Relaxed structures from a DFT study of the reaction Cl* + H* → HCl(g) (recombinative desorption) at neighbouring atoms of two dimers in one row (Si-Cl and Si-H) on otherwise clean Si(001)-2×1, with one P atom just under the site

They can include metastable forms and reference structures, such as a clean host or a free molecule. Learned potentials proposed many of the starting structures, and made any amorphous part.

A slab (ClH33PSi111, net moment 1 μB), relaxed in r2SCAN+rVV10 with the first 64 atoms held:
146
Lattice="15.3748 0 0 0 15.3748 0 0 0 25" pbc="T T F"
H 1.922 0.789 6
H 5.766 0.789 6
H 9.609 0.789 6
H 13.453 0.789 6
H 1.922 3.055 6
H 5.766 3.055 6
H 9.609 3.055 6
H 13.453 3.055 6
H 1.922 4.633 6
H 5.766 4.633 6
H 9.609 4.633 6
H 13.453 4.633 6
H 1.922 6.899 6
H 5.766 6.899 6
H 9.609 6.899 6
H 13.453 6.899 6
H 1.922 8.476 6
H 5.766 8.476 6
H 9.609 8.476 6
H 13.453 8.476 6
H 1.922 10.742 6
H 5.766 10.742 6
H 9.609 10.742 6
H 13.453 10.742 6
H 1.922 12.32 6
H 5.766 12.32 6
H 9.609 12.32 6
H 13.453 12.32 6
H 1.922 14.586 6
H 5.766 14.586 6
H 9.609 14.586 6
H 13.453 14.586 6
Si 1.922 1.922 6.968
Si 5.766 1.922 6.968
Si 9.609 1.922 6.968
Si 13.453 1.922 6.968
Si 1.922 5.766 6.968
Si 5.766 5.766 6.968
Si 9.609 5.766 6.968
Si 13.453 5.766 6.968
Si 1.922 9.609 6.968
Si 5.766 9.609 6.968
Si 9.609 9.609 6.968
Si 13.453 9.609 6.968
Si 1.922 13.453 6.968
Si 5.766 13.453 6.968
Si 9.609 13.453 6.968
Si 13.453 13.453 6.968
Si 0 1.922 8.327
Si 3.844 1.922 8.327
Si 7.687 1.922 8.327
Si 11.531 1.922 8.327
Si 0 5.766 8.327
Si 3.844 5.766 8.327
Si 7.687 5.766 8.327
Si 11.531 5.766 8.327
Si 0 9.609 8.327
Si 3.844 9.609 8.327
Si 7.687 9.609 8.327
Si 11.531 9.609 8.327
Si 0 13.453 8.327
Si 3.844 13.453 8.327
Si 7.687 13.453 8.327
Si 11.531 13.453 8.327
Si 3.901 0.001 9.678
Si 7.673 -0.001 9.687
Si 11.577 -0.001 9.695
Si 15.347 0.001 9.689
Si 3.867 3.847 9.688
Si 7.639 3.845 9.681
Si 11.553 3.846 9.687
Si 15.322 3.844 9.68
Si 3.896 7.684 9.674
Si 7.666 7.689 9.674
Si 11.579 7.685 9.692
Si 15.353 7.685 9.686
Si 3.859 11.533 9.682
Si 7.636 11.529 9.685
Si 11.555 11.529 9.681
Si 15.314 11.532 9.678
Si 1.948 0.003 10.937
Si 1.9 3.845 10.946
Si 1.951 7.687 10.941
Si 1.891 11.534 10.94
Si 9.596 11.524 10.944
Si 9.587 3.826 10.954
Si 9.612 7.691 10.955
Si 9.624 15.369 10.972
Si 5.787 0.008 11.126
Si 5.756 3.829 11.139
Si 13.438 3.832 11.133
Si 5.787 7.7 11.117
Si 13.473 7.682 11.143
Si 5.739 11.543 11.128
Si 13.433 11.535 11.137
Si 13.47 0.004 11.152
Si 1.925 1.921 12.27
Si 9.623 1.915 12.296
Si 1.959 5.769 12.273
Si 9.626 5.761 12.255
Si 1.92 9.611 12.264
Si 9.605 9.609 12.271
Si 9.624 13.431 12.275
Si 1.917 13.457 12.266
Si 5.793 5.774 12.517
Si 13.472 5.75 12.534
Si 5.734 9.617 12.519
Si 13.465 9.609 12.539
Si 5.752 13.467 12.533
Si 5.777 1.913 12.553
Si 13.443 1.928 12.565
Si 13.445 13.451 12.554
P 7.837 5.708 13.684
Si 7.765 9.619 13.732
Si 3.746 1.811 13.797
Si 11.41 1.884 13.81
Si 0.108 2.032 13.802
Si 7.795 2.092 13.806
Si 0.129 5.653 13.802
Si 11.437 5.726 13.782
Si 3.781 5.877 13.828
Si 3.731 9.504 13.799
Si 11.43 9.61 13.77
Si 0.11 9.716 13.803
Si 0.102 13.348 13.8
Si 7.784 13.435 13.767
Si 11.414 13.509 13.797
Si 3.734 13.572 13.799
Si 0.988 0.002 14.537
Si 8.708 0.076 14.533
Si 2.878 3.842 14.537
Si 1.001 7.686 14.533
Si 2.856 11.539 14.53
Si 8.382 7.638 14.839
Si 10.645 3.83 14.876
Si 10.778 7.661 14.905
Si 10.81 11.543 14.926
Si 8.417 11.514 14.999
Si 10.921 0.005 15.165
Si 8.245 3.957 15.25
Si 3.215 0.005 15.265
Si 0.654 3.842 15.262
Si 3.226 7.697 15.272
Si 0.635 11.534 15.256
H 7.869 11.508 16.384
Cl 7.502 7.471 16.703
